Relaxed point defects in Hf5Ge4 (Pnma)

Each is one defect in a periodic cell, named by the atoms that it adds and removes. Nearby atoms may have rearranged, and its site needn't be the most stable one. Unless it was free, the lattice is the bulk crystal's, which may come from another functional.

One interstitial Ne atom (Ge32Hf40Ne), relaxed in r2SCAN with the lattice free:
73
Lattice="7.0783 -0.0267 7.1307 -7.0939 13.4751 -0.035 -14.1699 26.9224 14.1737" pbc="T T T"
Ge -1.283 3.292 0.994
Hf -6.103 11.815 1.142
Hf -6.96 14.734 2.246
Hf -2.722 8.41 2.295
Ge -4.976 12.891 3.271
Hf -4.876 10.094 3.529
Ge -2.248 6.139 3.802
Ge -6.692 16.726 4.375
Ge -2.326 10.069 4.558
Hf -4.541 15.076 4.73
Hf -0.121 8.026 4.935
Hf -3.676 12.167 5.813
Hf -10.803 21.481 5.798
Hf -8.121 18.51 5.861
Ge 3.935 3.341 6.299
Ge 1.394 6.141 6.834
Ge -5.694 13.984 6.843
Hf -1.32 10.064 7.057
Hf -5.792 16.8 7.087
Ge -1.435 12.876 7.317
Ge -8.539 20.718 7.301
Ge -11.004 23.581 7.84
Ge -8.338 16.795 8.099
Hf -13.174 25.229 8.224
Hf 3.642 5.419 8.35
Hf 0.996 8.369 8.263
Hf -3.429 14.712 8.329
Hf -14.05 28.194 9.335
Hf -6.975 18.872 9.365
Hf -9.611 21.844 9.43
Hf -2.532 11.779 9.459
Ge -4.804 16.796 9.591
Ge -0.416 10.07 9.826
Ge -5.049 20.706 10.396
Ge -12.062 26.343 10.356
Hf -2.244 16.777 10.613
Hf -11.974 23.528 10.6
Ge -2.135 13.989 10.872
Ge -9.224 19.6 10.856
Ge -13.792 30.263 11.401
Ge -9.407 23.562 11.623
Hf -4.603 18.485 11.824
Hf -7.282 21.477 11.839
Hf -11.663 28.562 11.774
Hf -0.151 12.133 11.89
Hf -17.961 34.996 12.807
Hf -10.776 25.623 12.886
Hf -1.057 15.051 13.04
Hf -15.181 31.988 12.991
Ge -5.87 23.553 13.098
Ge -3.155 16.783 13.384
Ge -12.771 27.45 13.907
Ge -5.671 19.567 13.99
Hf -8.423 23.519 14.147
Hf -12.867 30.223 14.177
Ge -15.796 34.282 14.187
Ge -8.522 26.308 14.405
Ge -18.162 37.06 14.903
Hf -5.97 21.882 15.225
Hf -10.497 28.146 15.397
Hf -3.421 18.835 15.467
Hf -13.885 31.952 16.516
Ne -14.573 34.11 16.479
Hf -9.628 25.223 16.553
Ge -11.821 30.168 16.68
Ge -7.531 23.494 16.901
Ge -11.995 34.185 17.448
Hf -9.318 30.25 17.709
Ge -9.212 27.442 17.953
Hf -11.673 31.928 18.873
Hf -7.247 25.587 18.965
Hf -8.121 28.529 20.093
Ge -12.95 37.045 20.224
